Relaxed structures: P42/ncm AuBr(001) on P63/mmc MoS2(0001)

6 cells of AuBr(001) on 12 of MoS2(0001), with [120] along [11-20]; the film is strained by +3.4% and −3.5% in the plane and +0.5% along its normal. The learned potential PET-MAD placed the film on the substrate, for up to three pairs of terminations. DFT then relaxed up to 6 Å on each side of the interface, with the rest of the substrate held and the rest of the film rigid, and the same atoms of each slab alone.

The interface (36 Au, 36 Br, 48 Mo and 96 S atoms), relaxed in r2SCAN+rVV10:
216
Lattice="-9.5243 0 0 3.1748 -10.9977 0 0 0 56" pbc="T T F"
S -4.763 -10.08 7.253
S -1.589 -10.08 7.253
S 1.586 -10.08 7.253
S -6.351 -7.33 7.253
S -3.176 -7.33 7.253
S -0.001 -7.33 7.253
S -7.938 -4.581 7.253
S -4.763 -4.581 7.253
S -1.589 -4.581 7.253
S -6.351 -1.832 7.253
S -3.176 -1.832 7.253
S -0.001 -1.832 7.253
Mo -6.352 -9.164 8.808
Mo -3.177 -9.164 8.808
Mo -0.002 -9.164 8.808
Mo -4.764 -6.415 8.808
Mo -1.59 -6.415 8.808
Mo 1.585 -6.415 8.808
Mo -6.352 -3.666 8.808
Mo -3.177 -3.666 8.808
Mo -0.002 -3.666 8.808
Mo -7.939 -0.916 8.808
Mo -4.764 -0.916 8.808
Mo -1.59 -0.916 8.808
S -4.764 -10.079 10.364
S -1.589 -10.079 10.364
S 1.585 -10.079 10.364
S -6.352 -7.33 10.364
S -3.177 -7.33 10.364
S -0.002 -7.33 10.364
S -7.939 -4.58 10.364
S -4.764 -4.58 10.364
S -1.589 -4.58 10.364
S -6.352 -1.831 10.364
S -3.177 -1.831 10.364
S -0.002 -1.831 10.364
S -6.349 -9.165 13.414
S -3.175 -9.165 13.414
S 0 -9.165 13.414
S -4.762 -6.415 13.414
S -1.587 -6.415 13.414
S 1.587 -6.415 13.414
S -6.349 -3.666 13.414
S -3.175 -3.666 13.414
S 0 -3.666 13.414
S -7.937 -0.916 13.414
S -4.762 -0.916 13.414
S -1.587 -0.916 13.414
Mo -4.762 -10.081 14.97
Mo -1.587 -10.081 14.97
Mo 1.587 -10.081 14.97
Mo -6.349 -7.332 14.97
Mo -3.175 -7.332 14.97
Mo 0 -7.332 14.97
Mo -7.937 -4.582 14.97
Mo -4.762 -4.582 14.97
Mo -1.587 -4.582 14.97
Mo -6.349 -1.833 14.97
Mo -3.175 -1.833 14.97
Mo 0 -1.833 14.97
S -6.349 -9.165 16.525
S -3.175 -9.165 16.525
S 0 -9.165 16.525
S -4.762 -6.415 16.525
S -1.587 -6.415 16.525
S 1.587 -6.415 16.525
S -6.349 -3.666 16.525
S -3.175 -3.666 16.525
S 0 -3.666 16.525
S -7.937 -0.916 16.525
S -4.762 -0.916 16.525
S -1.587 -0.916 16.525
S -4.762 -10.081 19.615
S -1.587 -10.081 19.615
S 1.587 -10.081 19.615
S -6.349 -7.332 19.615
S -3.175 -7.332 19.615
S 0 -7.332 19.615
S -7.937 -4.582 19.615
S -4.762 -4.582 19.615
S -1.587 -4.582 19.615
S -6.349 -1.833 19.615
S -3.175 -1.833 19.615
S 0 -1.833 19.615
Mo -6.349 -9.165 21.171
Mo -3.175 -9.165 21.171
Mo 0 -9.165 21.171
Mo -4.762 -6.415 21.171
Mo -1.587 -6.415 21.171
Mo 1.587 -6.415 21.171
Mo -6.349 -3.666 21.171
Mo -3.175 -3.666 21.171
Mo 0 -3.666 21.171
Mo -7.937 -0.916 21.171
Mo -4.762 -0.916 21.171
Mo -1.587 -0.916 21.171
S -4.762 -10.081 22.727
S -1.587 -10.081 22.727
S 1.587 -10.081 22.727
S -6.349 -7.332 22.727
S -3.175 -7.332 22.727
S 0 -7.332 22.727
S -7.937 -4.582 22.727
S -4.762 -4.582 22.727
S -1.587 -4.582 22.727
S -6.349 -1.833 22.727
S -3.175 -1.833 22.727
S 0 -1.833 22.727
S -6.354 -9.163 25.795
S -3.174 -9.165 25.788
S 0.003 -9.166 25.793
S -4.762 -6.416 25.798
S -1.587 -6.417 25.79
S 1.591 -6.418 25.794
S -6.344 -3.67 25.793
S -3.177 -3.665 25.795
S 0.003 -3.668 25.785
S -7.935 -0.916 25.783
S -4.758 -0.918 25.792
S -1.593 -0.911 25.792
Mo -4.763 -10.081 27.341
Mo -1.588 -10.082 27.344
Mo -3.172 -7.334 27.347
Mo 0 -7.331 27.346
Mo -7.933 -4.583 27.345
Mo -1.586 -4.583 27.341
Mo -6.346 -1.835 27.342
Mo -0.002 -1.831 27.334
Mo 1.588 -10.081 27.354
Mo -6.349 -7.333 27.353
Mo -4.76 -4.583 27.353
Mo -3.173 -1.832 27.352
S -6.345 -9.167 28.909
S -3.177 -9.171 28.897
S -0.006 -9.162 28.899
S -4.755 -6.42 28.904
S -1.584 -6.412 28.901
S 1.584 -6.415 28.904
S -6.35 -3.664 28.907
S -3.167 -3.669 28.903
S 0.003 -3.659 28.882
S -7.939 -0.921 28.878
S -4.765 -0.914 28.902
S -1.583 -0.919 28.908
Br 1.219 -9.767 32.122
Br -2.498 -7.898 32.112
Br -6.211 -6.058 32.122
Br -0.384 -4.27 32.146
Br -4.091 -2.403 32.104
Br -7.791 -0.55 32.158
Au -2.099 -9.272 34.136
Au 0.82 -8.386 34.144
Au -5.809 -7.43 34.148
Au -2.898 -6.531 34.139
Au -6.613 -4.693 34.149
Au -3.699 -3.776 34.13
Au -4.481 -1.031 34.13
Au -5.007 -10.184 34.183
Au 0.009 -5.635 34.171
Au -0.78 -2.891 34.166
Au -7.397 -1.932 34.175
Au -1.558 -0.129 34.152
Br -1.7 -10.655 36.15
Br -5.413 -8.789 36.181
Br 0.419 -7.024 36.173
Br -3.305 -5.15 36.152
Br -7 -3.33 36.175
Br -1.172 -1.499 36.174
Br 1.205 -9.738 38.476
Br -2.499 -7.905 38.476
Br -6.202 -6.072 38.476
Br -0.382 -4.24 38.476
Br -4.086 -2.407 38.476
Br -7.79 -0.574 38.476
Au -0.247 -10.193 40.432
Au 2.664 -9.276 40.425
Au -3.951 -8.36 40.432
Au -1.04 -7.443 40.425
Au 1.869 -6.527 40.432
Au -4.744 -5.61 40.425
Au -1.835 -4.694 40.432
Au 1.076 -3.777 40.425
Au -5.539 -2.861 40.432
Au -2.628 -1.945 40.425
Au 0.282 -1.028 40.432
Au -6.331 -0.112 40.425
Br -1.705 -10.652 42.382
Br -5.409 -8.819 42.382
Br 0.412 -6.986 42.382
Br -3.292 -5.153 42.382
Br -6.996 -3.32 42.382
Br -1.176 -1.487 42.382
Br 1.205 -9.742 44.697
Br -2.499 -7.909 44.697
Br -6.203 -6.076 44.697
Br -0.382 -4.243 44.697
Br -4.086 -2.41 44.697
Br -7.79 -0.577 44.697
Au -5.013 -10.196 46.718
Au -2.098 -9.282 46.719
Au 0.807 -8.363 46.718
Au -5.802 -7.449 46.719
Au -2.897 -6.53 46.718
Au 0.019 -5.616 46.719
Au -6.601 -4.697 46.718
Au -3.685 -3.783 46.719
Au -0.78 -2.864 46.718
Au -7.389 -1.95 46.719
Au -4.484 -1.031 46.718
Au -1.569 -0.117 46.719
Br -1.699 -10.653 48.751
Br -5.403 -8.82 48.751
Br 0.417 -6.987 48.751
Br -3.287 -5.154 48.751
Br -6.99 -3.321 48.751
Br -1.17 -1.488 48.751

The strained slab of P42/ncm AuBr(001) alone (36 Au and 36 Br atoms), relaxed in r2SCAN+rVV10:
72
Lattice="-9.5243 0 0 3.1748 -10.9977 0 0 0 30.24" pbc="T T F"
Br 1.201 -9.738 6.805
Br -2.505 -7.906 6.805
Br -6.208 -6.073 6.805
Br -0.386 -4.239 6.805
Br -4.092 -2.408 6.805
Br -7.794 -0.574 6.805
Au -5.015 -10.199 8.834
Au -2.105 -9.28 8.837
Au 0.805 -8.366 8.834
Au -5.81 -7.447 8.836
Au -2.899 -6.533 8.835
Au 0.012 -5.614 8.836
Au -6.602 -4.699 8.835
Au -3.693 -3.781 8.837
Au -0.781 -2.866 8.834
Au -7.396 -1.948 8.836
Au -4.486 -1.034 8.835
Au -1.575 -0.115 8.836
Br -1.709 -10.658 10.859
Br -5.412 -8.825 10.857
Br 0.409 -6.992 10.858
Br -3.298 -5.159 10.859
Br -6.998 -3.326 10.857
Br -1.176 -1.492 10.857
Br 1.206 -9.733 13.161
Br -2.498 -7.9 13.161
Br -6.202 -6.067 13.161
Br -0.382 -4.235 13.161
Br -4.085 -2.402 13.161
Br -7.789 -0.569 13.161
Au -0.247 -10.188 15.117
Au 2.664 -9.271 15.11
Au -3.951 -8.355 15.117
Au -1.04 -7.438 15.11
Au 1.87 -6.522 15.117
Au -4.743 -5.606 15.11
Au -1.834 -4.689 15.117
Au 1.077 -3.772 15.11
Au -5.538 -2.856 15.117
Au -2.627 -1.94 15.11
Au 0.282 -1.023 15.117
Au -6.331 -0.107 15.11
Br -1.705 -10.647 17.067
Br -5.408 -8.814 17.067
Br 0.412 -6.981 17.067
Br -3.292 -5.148 17.067
Br -6.996 -3.315 17.067
Br -1.175 -1.482 17.067
Br 1.206 -9.737 19.382
Br -2.498 -7.904 19.382
Br -6.202 -6.071 19.382
Br -0.382 -4.238 19.382
Br -4.086 -2.405 19.382
Br -7.789 -0.572 19.382
Au -5.013 -10.191 21.403
Au -2.097 -9.277 21.403
Au 0.808 -8.358 21.403
Au -5.801 -7.444 21.403
Au -2.896 -6.525 21.403
Au 0.019 -5.611 21.403
Au -6.6 -4.692 21.403
Au -3.685 -3.778 21.403
Au -0.78 -2.859 21.403
Au -7.388 -1.945 21.403
Au -4.483 -1.026 21.403
Au -1.568 -0.112 21.403
Br -1.699 -10.648 23.435
Br -5.403 -8.815 23.435
Br 0.418 -6.982 23.435
Br -3.286 -5.149 23.435
Br -6.99 -3.316 23.435
Br -1.169 -1.483 23.435
